Relaxed structures from a DFT study of these cases:
- a Si dangling bond (backed by three Si) with added H near the interface of Al2O3 on Si(001)
- a Si dangling bond (backed by three Si) near the interface of Al2O3 on Si(001)

They can include metastable forms and reference structures, such as a clean host or a free molecule. Learned potentials proposed many of the starting structures, and made any amorphous part.

A periodic cell (Al54H4O93Si104), relaxed in r2SCAN:
255
Lattice="10.8885 0 0 0 10.8885 0 0.0498 0.3116 31.9149" pbc="T T T"
O 1.449 4.25 0.021
O 4.035 7.089 0.097
Si 0.239 5.306 0.525
Si 5.109 5.922 0.534
Si 6.008 10.437 0.481
Si 8.374 2.583 0.555
Si 7.733 8.765 0.633
Si 10.7 0.438 0.683
Si 2.56 3.198 0.694
Si 3.045 8.257 0.698
Si 6.863 1.341 1.838
Si 1.384 6.971 1.803
Si 6.802 6.979 1.839
Si 9.567 4.173 1.873
Si 9.49 9.697 1.879
Si 1.429 1.557 1.956
Si 4.101 4.348 1.983
Si 4.308 9.687 1.984
Si 5.509 2.842 3.15
Si 2.838 0.159 3.228
Si 8.201 5.594 3.161
Si 0.03 8.317 3.172
Si 8.201 0.139 3.345
Si 10.891 2.861 3.322
Si 2.703 5.668 3.31
Si 5.534 8.277 3.366
Si 6.849 4.222 4.543
Si 1.411 9.681 4.548
Si 4.148 1.542 4.597
Si 1.376 4.255 4.642
Si 9.551 6.962 4.562
Si 9.558 1.506 4.681
Si 4.099 6.968 4.672
Si 6.872 9.647 4.704
Si 5.482 5.567 5.948
Si 0.063 0.131 5.964
Si 5.48 0.162 5.989
Si 2.761 2.88 5.964
Si 8.183 2.894 5.98
Si 0.011 5.617 5.974
Si 2.738 8.344 5.981
Si 8.235 8.287 6.013
Si 1.403 1.506 7.333
Si 4.12 4.232 7.324
Si 9.547 4.25 7.343
Si 6.835 6.926 7.338
Si 1.387 6.972 7.341
Si 4.101 9.691 7.346
Si 9.596 9.672 7.341
Si 6.838 1.524 7.353
Si 2.743 0.147 8.713
Si 8.222 0.148 8.69
Si 0.02 2.866 8.689
Si 5.463 2.886 8.697
Si 2.763 5.596 8.681
Si 8.194 5.591 8.718
Si 0.042 8.327 8.714
Si 5.469 8.309 8.688
Si 4.109 1.516 10.043
Si 1.386 4.238 10.034
Si 6.853 9.67 10.041
Si 9.556 1.507 10.089
Si 6.83 4.228 10.069
Si 4.118 6.943 10.069
Si 9.552 6.982 10.058
Si 1.379 9.681 10.094
Si 5.509 0.178 11.372
Si 2.726 2.853 11.388
Si 8.156 2.855 11.441
Si 0.024 5.614 11.384
Si 5.516 5.61 11.443
Si 2.739 8.295 11.422
Si 8.195 8.322 11.443
Si 10.898 0.138 11.479
Si 4.136 4.184 12.701
Si 9.511 4.286 12.717
Si 4.16 9.688 12.674
Si 1.38 1.525 12.807
Si 1.355 6.946 12.794
Si 6.819 1.48 12.85
Si 6.884 6.964 12.856
Si 9.501 9.679 12.865
Si 2.787 5.526 14.013
Si 10.809 2.933 14.063
Si 5.502 8.414 14.101
Si 2.827 10.993 14.053
Si 5.423 2.856 14.166
Si 8.247 5.572 14.241
Si 10.852 8.282 14.196
Si 8.142 0.146 14.301
Si 1.412 4.18 15.348
Si 4.12 6.975 15.269
Si 1.404 9.71 15.38
Si 4.063 1.471 15.548
Si 6.796 4.19 15.539
Si 9.519 1.629 15.56
Si 9.572 6.927 15.718
Si 6.739 9.665 15.72
Si 0.469 0.604 16.543
Si 2.175 2.328 16.618
Si 2.639 8.159 16.611
Si 5.638 5.885 16.656
Si 0.515 5.792 16.781
Si 7.931 2.711 17.026
Si 7.919 8.073 17.047
Si 5.551 0.421 17.073
O 1.546 7.033 17.154
O 6.789 6.885 17.343
O 6.931 1.368 17.5
H 4.825 5.339 17.761
O 3.531 8.742 17.818
H 0.066 11.009 17.875
O 2.407 2.718 18.156
O 0.46 5.05 18.248
O 8.433 8.728 18.435
O 8.226 3.318 18.48
O 5.177 0.361 18.732
Al 1.238 3.596 19.168
Al 6.98 0.882 19.382
O 0.351 2.056 19.477
Al 3.654 8.294 19.473
O 1.448 9.953 19.462
O 8.75 0.588 19.588
O 2.591 4.775 19.606
O 5.361 7.628 19.632
O 5.534 4.667 19.83
O 7.916 5.635 19.831
Al 1.191 5.981 19.78
Al 6.266 6.204 20.004
Al 8.587 9.626 19.95
Al 1.241 0.622 20.118
Al 7.494 3.811 20.098
O 10.683 7.102 20.147
O 2.223 7.442 20.055
O 6.547 2.261 20.329
Al 4.374 0.231 20.377
Al 9.793 1.735 20.429
Al 0.812 8.637 20.41
O 6.866 10.198 20.396
O 2.851 1.076 20.618
O 0.428 4.546 20.626
Al 3.974 4.451 20.564
Al 9.075 6.639 20.697
O 4.232 9.43 20.713
O 10.104 9.516 20.821
Al 5.954 8.728 20.988
O 9.014 3.16 21.096
O 8.024 8.093 21.094
O 0.059 0.855 21.629
O 4.203 3.074 21.618
O 6.102 6.588 21.784
O 5.111 0.762 21.959
O 3.433 5.486 22.025
Al 5.868 2.508 22.065
O 6.931 4.045 22.07
Al 10.424 4.445 22.107
O 1.347 9.162 22.148
Al 3.047 1.85 22.202
O 9.085 5.685 22.213
O 1.683 2.998 22.488
Al 10.621 9.99 22.468
Al 4.665 6.459 22.776
O 6.166 9.124 22.751
O 7.351 1.647 22.89
Al 8.338 3.09 22.923
Al 8.196 8.43 22.887
Al 6.62 10.914 22.859
Al 2.192 4.613 22.967
O 0.712 5.555 23.076
Al 7.233 5.559 23.099
O 9.986 8.302 23.207
O 8.313 10.21 23.177
O 10.112 3.046 23.289
O 3.977 7.958 23.277
O 2.268 0.761 23.375
Al 0.548 1.78 23.445
Al 2.433 8.774 23.435
O 5.28 2.726 23.972
O 5.522 5.564 24.007
Al 10.914 6.976 23.952
O 7.663 7.136 23.96
O 10.623 10.992 24.022
O 8.037 4.32 24.282
Al 4.992 9.158 24.302
O 3.014 4.162 24.45
O 5.736 10.823 24.497
O 1.466 7.832 24.578
Al 4.765 4.211 24.726
O 3.221 9.69 24.833
Al 9.074 10.566 24.76
Al 2.238 0.458 25.146
Al 5.13 1.428 25.115
O 1.107 2.045 25.263
O 10.255 6.173 25.375
Al 8.889 5.058 25.601
O 8.534 9.111 25.643
Al 7.425 7.684 25.65
O 5.73 8.27 25.651
O 3.509 1.585 25.751
Al 2.324 3.194 25.865
O 8.581 0.673 26.147
Al 2.041 8.46 26.179
O 7.722 6.081 26.434
O 1.382 10.254 26.383
O 4.502 4.349 26.503
O 1.848 4.933 26.543
O 5.923 2.054 26.569
O 9.894 4.224 26.816
O 3.491 7.432 26.767
Al 0.291 5.772 26.935
Al 3.386 5.703 27.07
Al 7.396 1.401 27.183
O 0.836 7.549 27.183
Al 8.242 9.764 27.331
Al 5.192 8.099 27.412
O 7.302 8.281 27.645
O 2.729 2.909 27.743
Al 4.74 2.872 27.681
Al 0.399 10.878 27.731
O 9.938 9.729 27.932
Al 9.694 2.997 28.015
O 7.986 2.664 28.203
Al 7.637 6.583 28.161
O 7.074 10.895 28.185
O 10.62 1.528 28.344
O 5.687 6.556 28.279
O 4.711 9.435 28.355
O 9.477 6.866 28.481
Al 10.654 8.146 28.468
O 0.545 5.236 28.694
O 4.439 1.356 28.757
Al 2.707 1.54 28.941
Al 1.923 4.197 28.916
O 3.331 5.286 28.854
O 1.803 10.934 28.904
O 5.615 3.785 28.959
Al 5.475 10.762 29.104
O 7.984 5.237 29.301
Al 5.017 5.41 29.423
Al 7.292 3.655 29.545
Al 9.838 5.419 29.625
O 9.935 3.53 29.699
O 1.66 2.681 29.907
O 0.541 8.598 29.887
Al 10.859 2.079 30.2
Al 1.405 9.946 30.365
O 5.726 10.927 30.82
O 0.409 0.432 31.031
O 5.542 5.554 31.039
O 7.547 3.169 31.16
O 10.3 6.041 31.168
H 8.2 8.698 31.162
H 3.433 2.888 31.532
O 2.644 9.607 31.464
O 9.79 1.984 31.88
